Relaxed surfaces of Fe4AuPt3 (I4/mmm)

Miller indices refer to the conventional cell with roughly a = 5.5 Å, c = 7.5 Å. A slab's termination, or an adsorbate's site, needn't be the most stable one. Unless it was free, the lattice is the bulk crystal's, which may come from another functional.

A (101) slab (3 Au, 12 Fe and 9 Pt atoms, net moment 42.6 μB), relaxed in r2SCAN with the first 8 atoms held:
24
Lattice="5.4142 0 0 2.6615 4.7149 0 0 0 25.3013" pbc="T T F"
Au 2.753 1.607 11.543
Fe 5.46 1.607 11.543
Fe 4.083 3.965 11.543
Pt 6.791 3.965 11.543
Pt 0.091 0.053 13.759
Fe 2.798 0.053 13.759
Fe 1.422 2.411 13.759
Pt 4.129 2.411 13.759
Au 8.04 4.694 6.965
Pt 3.949 2.305 7.15
Fe 6.731 2.361 7.236
Fe 5.365 4.7 7.236
Pt 1.355 0.791 9.343
Fe 4.073 0.773 9.266
Fe 2.675 3.167 9.266
Pt 5.389 3.146 9.357
Fe 4.101 0.82 15.855
Fe 2.73 3.168 15.855
Pt 1.416 0.827 16.089
Au 5.452 3.183 16.064
Pt 3.382 1.975 18.054
Pt 7.335 4.282 18.056
Fe 6.071 1.87 18.328
Fe 4.613 4.367 18.328

A (112) slab (4 Au, 16 Fe and 12 Pt atoms, net moment 55.8 μB), relaxed in r2SCAN:
32
Lattice="5.4142 0 0 0 7.721 0 0 0 25.0468" pbc="T T F"
Au 4.161 5.444 7.074
Pt 1.43 5.466 7.296
Fe 5.396 7.379 8.522
Fe 2.861 3.644 8.584
Pt 2.634 7.506 8.59
Fe 0.274 3.697 8.668
Pt 4.159 1.732 9.638
Fe 1.432 1.71 9.771
Fe 1.44 5.529 9.896
Pt 4.107 5.523 9.91
Fe 2.681 3.574 11.043
Pt 0.01 3.577 11.233
Au 0.087 7.508 11.199
Fe 2.813 7.52 11.167
Pt 1.482 1.681 12.514
Fe 4.163 1.676 12.504
Pt 1.453 5.542 12.533
Fe 4.186 5.536 12.543
Au 2.848 3.648 13.847
Pt 2.925 7.437 13.814
Fe 0.122 3.659 13.88
Fe 0.254 7.434 14.004
Pt 4.242 1.663 15.137
Fe 1.495 1.669 15.151
Fe 1.503 5.57 15.276
Pt 4.19 5.593 15.409
Fe 2.661 7.557 16.379
Fe 2.954 3.519 16.525
Pt 0.301 3.645 16.457
Fe 0.074 7.504 16.463
Pt 1.505 1.605 17.751
Au 4.188 1.583 17.973

A (213) slab (6 Au, 24 Fe and 18 Pt atoms, net moment 84.3 μB), relaxed in r2SCAN with the first 16 atoms held:
48
Lattice="5.4142 0 0 -2.6615 11.8936 0 0 0 23.8842" pbc="T T F"
Fe 1.422 2.804 10.624
Pt 4.129 2.804 10.624
Au 0.091 8.75 10.624
Fe 2.798 8.75 10.624
Pt 0.091 4.991 11.503
Fe 2.798 4.991 11.503
Fe -1.24 10.938 11.503
Pt 1.468 10.938 11.503
Au 0.091 1.232 12.381
Fe 2.798 1.232 12.381
Fe -1.24 7.179 12.381
Pt 1.468 7.179 12.381
Pt 1.468 3.42 13.26
Fe 4.175 3.42 13.26
Fe 0.137 9.366 13.26
Pt 2.844 9.366 13.26
Au 5.275 0.004 7.07
Fe 3.97 6.202 7.217
Fe 2.656 0.051 7.323
Pt 1.106 6.04 7.315
Pt 1.304 2.184 8.047
Fe -0.11 8.171 7.957
Fe 4.105 2.107 8.083
Pt 2.541 8.192 8.107
Au 2.82 4.334 8.661
Pt -1.324 10.302 8.818
Fe 1.355 10.36 8.796
Fe 0.067 4.309 8.865
Fe 0.031 0.619 9.706
Pt -1.275 6.548 9.735
Pt 2.733 0.598 9.794
Fe 1.467 6.502 9.81
Fe 0.071 5.616 14.062
Pt -1.152 11.562 14.112
Au 2.802 5.628 14.15
Fe 1.519 11.489 14.159
Pt 2.915 1.856 15.034
Fe 1.499 7.884 14.99
Fe 0.21 1.89 15.093
Pt -1.219 7.81 15.106
Pt 4.328 4.02 15.836
Fe 2.891 9.999 15.785
Fe 1.554 3.904 15.873
Au 0.197 9.906 16.107
Pt 0.527 6.128 16.512
Pt 4.456 0.218 16.607
Fe 1.595 0.292 16.575
Fe 3.118 6.133 16.699

A (100) slab (4 Au, 16 Fe and 12 Pt atoms, net moment 57.1 μB), relaxed in r2SCAN:
32
Lattice="5.4596 0 0 0 7.5921 0 0 0 25.1392" pbc="T T F"
Fe 1.373 1.956 7.336
Fe 4.087 1.956 7.336
Au 0 7.503 8.254
Pt 2.73 0.047 8.439
Pt 0 3.778 8.509
Pt 2.73 3.778 8.465
Fe 1.369 5.718 9.712
Fe 4.091 5.718 9.712
Fe 1.348 1.869 9.796
Fe 4.112 1.869 9.796
Pt 0 3.893 11.218
Au 2.73 3.854 11.218
Pt 0 7.506 11.162
Pt 2.73 7.504 11.195
Fe 1.352 1.894 12.482
Fe 4.107 1.894 12.482
Fe 1.377 5.69 12.658
Fe 4.082 5.69 12.658
Au 0 0.058 13.921
Pt 2.73 0.097 13.921
Pt 0 3.708 13.944
Pt 2.73 3.71 13.977
Fe 1.382 5.665 15.344
Fe 4.077 5.665 15.344
Fe 1.361 1.922 15.427
Fe 4.099 1.922 15.427
Pt 2.73 7.575 16.63
Pt 0 3.843 16.7
Pt 0 7.574 16.674
Au 2.73 3.707 16.885
Fe 1.357 5.752 17.803
Fe 4.103 5.752 17.803
